Relaxed structures from a DFT study of interstitial H in amorphous In-Ga-Zn oxide (In:Ga:Zn = 1:4:1)

They can include metastable forms and reference structures, such as a clean host or a free molecule. Learned potentials proposed many of the starting structures, and made any amorphous part.

A periodic cell (Ga48HIn12O102Zn12, charge -1), relaxed in r2SCAN:
175
Lattice="12.8856 0 0 0 12.8856 0 0 0 12.8856" pbc="T T T"
O 9.657 4.329 0.123
In 11.734 8.295 0.094
O 7.332 3.237 0.235
In 1.722 3.326 0.164
Ga 1.849 7.872 0.243
O 12.184 3.119 0.268
O 3.842 4.028 0.314
O 4.584 12.105 0.332
Ga 6.343 0.182 0.512
Ga 9.032 2.467 0.592
O 5.812 8.479 0.673
O 8.298 0.751 0.886
Ga 1.816 10.767 0.943
O 5.327 1.659 1.028
O 3.727 6.627 0.992
O 2.859 9.217 1.015
Ga 11.519 11.731 0.994
O 12.355 0.466 1.324
Ga 10.256 5.798 1.273
O 8.194 9.23 1.31
O 12.849 10.443 1.289
O 0.577 7.504 1.486
Ga 7.412 7.508 1.475
Zn 6.323 10.131 1.673
O 1.522 4.597 1.84
In 3.766 0.598 1.911
Ga 4.394 8.111 1.892
O 9.963 11.374 1.906
O 6.78 11.909 1.949
O 2.118 1.98 2.001
Zn 3.533 5.025 2.023
O 10.919 8.16 2.018
O 2.118 12.187 2.046
Ga 11.679 3.208 2.109
O 10.053 2.381 2.161
O 8.756 6.259 2.253
Ga 8.533 12.466 2.275
O 11.508 5.019 2.394
Ga 0.812 0.663 2.561
O 6.009 6.962 2.685
Zn 0.351 5.984 2.779
Zn 9.716 9.555 2.756
O 4.908 9.562 2.889
In 12.653 9.088 2.972
O 12.875 2.422 3.334
Ga 1.663 3.406 3.32
O 6.234 3.804 3.726
O 3.513 4.007 3.7
O 4.205 1.178 3.884
O 3.037 7.005 3.911
O 8.461 0.266 3.964
Zn 9.752 1.77 3.982
Ga 9.232 6.769 3.961
O 8.674 8.466 4.002
O 1.502 9.84 4.059
O 11.254 10.175 4.067
O 0.227 7.455 4.247
O 0.805 0.143 4.368
Ga 4.957 2.756 4.477
O 1.147 4.84 4.467
Ga 6.078 6.763 4.468
O 9.299 3.496 4.824
Ga 7.583 3.994 4.838
In 4.85 10.06 4.828
Ga 3.031 5.419 4.927
Ga 2.016 8.222 4.856
Ga 1.714 11.506 4.911
O 3.541 11.676 4.883
O 11.032 0.869 5.043
O 7.752 5.965 5.036
O 10.593 6.18 5.003
Ga 4.753 0.133 5.408
Ga 12.739 1.581 5.371
O 6.105 11.623 5.448
Ga 7.829 12.216 5.406
O 6.203 8.392 5.452
O 6.086 1.467 5.609
O 4.852 5.915 5.63
Ga 12.064 7.249 5.729
Zn 8.068 9.008 5.749
O 8.889 10.729 5.746
Ga 10.773 10.429 5.771
O 1.497 2.549 5.889
O 11.901 3.372 5.857
Ga 10.474 4.49 5.91
O 3.574 8.884 5.987
O 4.228 3.339 6.211
Ga 0.614 4.295 6.282
O 11.237 8.712 6.522
O 7.078 3.887 6.638
O 1.219 8.011 6.628
O 2.339 5.202 6.709
O 1.309 11.21 6.696
O 12.432 5.855 6.848
O 8.329 0.311 6.965
In 10.463 0.513 6.984
O 3.77 0.661 7.036
Ga 2.915 2.307 7.018
Ga 5.378 4.611 6.983
Ga 8.111 6.04 6.99
Zn 6.995 1.999 7.187
In 5.132 7.834 7.186
O 8.638 7.803 7.196
O 11.188 11.483 7.199
O 12.564 1.024 7.307
O 9.542 5.018 7.458
In 2.311 9.65 7.559
O 6.397 6.195 7.733
Ga 1.93 6.67 7.7
Ga 10.283 8.233 8.01
O 4.044 10.854 8.019
Zn 0.085 11.97 8.035
O 10.255 2.187 8.322
O 0.183 3.902 8.256
O 3.508 7.383 8.368
Ga 12.096 2.404 8.498
Ga 3.35 12.491 8.478
O 6.308 9.062 8.56
Ga 12.154 5.502 8.736
O 5.208 4.19 8.785
Ga 8.044 12.682 8.75
O 2.708 2.416 8.943
O 7.318 1.586 9.143
O 10.982 6.932 9.062
O 9.507 9.538 9.061
O 6.393 12.064 9.074
O 1.673 12.675 9.149
O 0.914 6.36 9.212
Ga 5.419 10.534 9.201
Ga 7.912 8.698 9.517
O 2.132 9.395 9.589
Zn 9.559 5.701 9.683
O 12.552 10.818 9.694
O 9.464 12.522 9.818
Ga 4.012 3.357 9.871
In 6.311 5.68 9.868
O 8.036 6.911 9.927
In 9.139 2.555 10.008
Ga 1.54 1.35 10.102
O 12.579 1.638 10.103
O 11.103 4.491 10.184
Zn 3.46 8.162 10.211
O 4.154 12.813 10.196
Ga 5.873 0.78 10.291
O 8.173 4.366 10.427
In 10.638 10.841 10.39
O 3.285 4.789 10.711
Ga 1.686 5.687 10.691
O 4.634 10.107 10.844
Ga 0.98 10.155 10.765
O 5.041 7.141 10.865
O 5.064 2.353 11.001
O 7.527 9.362 11.197
Ga 3.82 11.616 11.637
O 6.9 0.191 11.651
O 2.56 7.012 11.654
Zn 5.799 8.749 11.703
O 9.818 1.781 11.824
O 0.653 4.706 11.756
O 1.608 1.589 11.913
O 5.9 4.921 11.885
H 7.994 7.143 11.892
Zn 8.894 12.647 11.946
Ga 11.659 4.613 11.972
O 0.582 8.801 11.96
O 10.352 9.473 11.99
O 2.026 11.221 11.985
In 12.059 1.248 12.12
Ga 4.22 5.846 12.142
O 11.257 12.192 12.092
Ga 7.892 4.764 12.27
Ga 8.66 10.166 12.53
O 11.192 6.305 12.633
Ga 5.459 3.112 12.731
O 7.957 6.617 12.718

A periodic cell (Ga48HIn12O102Zn12, charge -1), relaxed in HSE06:
175
Lattice="12.8856 0 0 0 12.8856 0 0 0 12.8856" pbc="T T T"
O 9.608 4.307 0.131
In 11.724 8.267 0.112
O 12.171 3.121 0.242
O 7.308 3.219 0.21
In 1.741 3.319 0.166
Ga 1.829 7.892 0.234
O 3.848 4.017 0.3
O 4.568 12.105 0.333
Ga 6.326 0.17 0.515
Ga 9.012 2.456 0.585
O 5.819 8.486 0.676
O 8.275 0.753 0.887
Ga 1.828 10.776 0.947
O 5.309 1.645 1.015
O 3.771 6.61 0.989
O 2.853 9.21 1.021
Ga 11.534 11.739 0.996
O 12.363 0.478 1.323
Ga 10.231 5.712 1.266
O 8.198 9.221 1.317
O 12.873 10.468 1.31
O 0.577 7.502 1.48
Ga 7.42 7.504 1.477
Zn 6.338 10.115 1.703
O 1.529 4.589 1.829
In 3.76 0.608 1.913
Ga 4.4 8.114 1.872
O 9.974 11.397 1.909
O 6.786 11.899 1.937
O 2.12 1.981 2.004
Zn 3.543 5.007 2.012
O 10.954 8.225 2.031
O 2.128 12.199 2.042
O 10.054 2.366 2.145
Ga 11.684 3.181 2.09
O 8.783 6.278 2.253
Ga 8.53 12.469 2.265
O 11.507 4.988 2.383
Ga 0.816 0.665 2.565
O 6.033 6.97 2.692
Zn 0.344 5.986 2.772
Zn 9.732 9.577 2.767
O 4.911 9.541 2.902
In 12.661 9.116 2.984
O 12.881 2.422 3.324
Ga 1.659 3.414 3.311
O 6.233 3.782 3.728
O 3.506 4.005 3.702
O 4.215 1.173 3.879
O 3.028 7.011 3.934
O 8.46 0.253 3.959
Zn 9.739 1.771 3.973
Ga 9.236 6.78 3.962
O 8.69 8.474 4.009
O 1.501 9.849 4.08
O 11.27 10.201 4.084
O 0.221 7.474 4.25
O 0.802 0.149 4.373
Ga 4.955 2.748 4.484
O 1.145 4.839 4.457
Ga 6.078 6.778 4.472
O 9.283 3.502 4.808
Ga 7.572 4.008 4.839
In 4.837 10.064 4.826
Ga 3.026 5.42 4.921
Ga 2.011 8.229 4.866
Ga 1.709 11.515 4.929
O 3.536 11.677 4.892
O 7.752 5.973 5.033
O 10.594 6.181 4.997
O 11.024 0.9 5.059
Ga 4.747 0.13 5.409
Ga 12.734 1.593 5.38
O 6.1 11.62 5.432
Ga 7.824 12.215 5.404
O 6.197 8.398 5.457
O 6.074 1.456 5.617
O 4.859 5.91 5.617
Ga 12.054 7.253 5.722
Zn 8.064 9.013 5.746
O 11.896 3.393 5.842
Ga 10.768 10.435 5.778
O 8.886 10.735 5.75
O 1.485 2.554 5.905
Ga 10.459 4.488 5.888
O 3.587 8.898 6
O 4.229 3.335 6.215
Ga 0.607 4.305 6.274
O 11.232 8.714 6.522
O 7.067 3.882 6.631
O 1.24 8.027 6.635
O 2.336 5.211 6.696
O 1.318 11.215 6.713
O 12.462 5.881 6.846
O 8.334 0.304 6.969
In 10.462 0.523 6.985
O 3.756 0.663 7.038
Ga 2.91 2.312 7.019
Ga 5.377 4.617 6.972
Ga 8.111 6.058 6.985
Zn 7 1.997 7.181
In 5.137 7.842 7.188
O 8.643 7.811 7.192
O 11.183 11.502 7.191
O 12.544 1.039 7.317
O 9.533 5.021 7.43
In 2.317 9.654 7.562
O 6.396 6.202 7.717
Ga 1.935 6.674 7.691
Ga 10.283 8.237 8.011
O 4.034 10.86 8.037
Zn 0.079 11.972 8.043
O 0.16 3.907 8.238
O 10.244 2.17 8.355
O 3.515 7.385 8.359
Ga 12.082 2.413 8.512
Ga 3.339 12.497 8.481
O 6.309 9.061 8.574
Ga 12.171 5.516 8.729
Ga 8.043 12.671 8.748
O 5.205 4.214 8.777
O 2.713 2.433 8.945
O 10.982 6.927 9.04
O 7.311 1.569 9.144
O 9.512 9.523 9.081
O 6.397 12.054 9.078
O 0.936 6.348 9.212
Ga 5.416 10.535 9.2
O 1.67 12.703 9.151
Ga 7.917 8.682 9.525
O 2.121 9.392 9.585
Zn 9.571 5.682 9.674
O 12.542 10.821 9.71
O 9.45 12.493 9.823
Ga 4.02 3.374 9.864
In 6.308 5.688 9.855
O 8.035 6.886 9.893
In 9.105 2.52 10.022
Ga 1.541 1.373 10.104
O 12.586 1.67 10.118
O 11.145 4.524 10.188
Zn 3.459 8.159 10.203
O 4.155 12.8 10.193
Ga 5.865 0.767 10.289
O 8.189 4.346 10.42
In 10.638 10.836 10.413
O 3.3 4.805 10.709
Ga 1.706 5.698 10.697
Ga 0.972 10.145 10.767
O 4.643 10.106 10.843
O 5.045 7.137 10.862
O 5.06 2.349 10.979
O 7.551 9.302 11.218
Ga 3.822 11.608 11.636
O 6.876 0.184 11.655
O 2.564 7.025 11.664
Zn 5.801 8.746 11.705
O 9.803 1.767 11.822
O 0.692 4.717 11.774
O 1.62 1.609 11.908
O 5.898 4.91 11.852
H 7.982 7.146 11.92
Zn 8.855 12.62 11.947
Ga 11.712 4.626 11.957
O 0.558 8.801 11.966
O 10.371 9.461 11.999
O 2.035 11.198 11.984
In 12.043 1.249 12.114
Ga 4.235 5.849 12.138
O 11.294 12.189 12.094
Ga 7.868 4.747 12.252
Ga 8.676 10.143 12.536
Ga 5.449 3.091 12.712
O 11.185 6.277 12.661
O 7.93 6.597 12.722
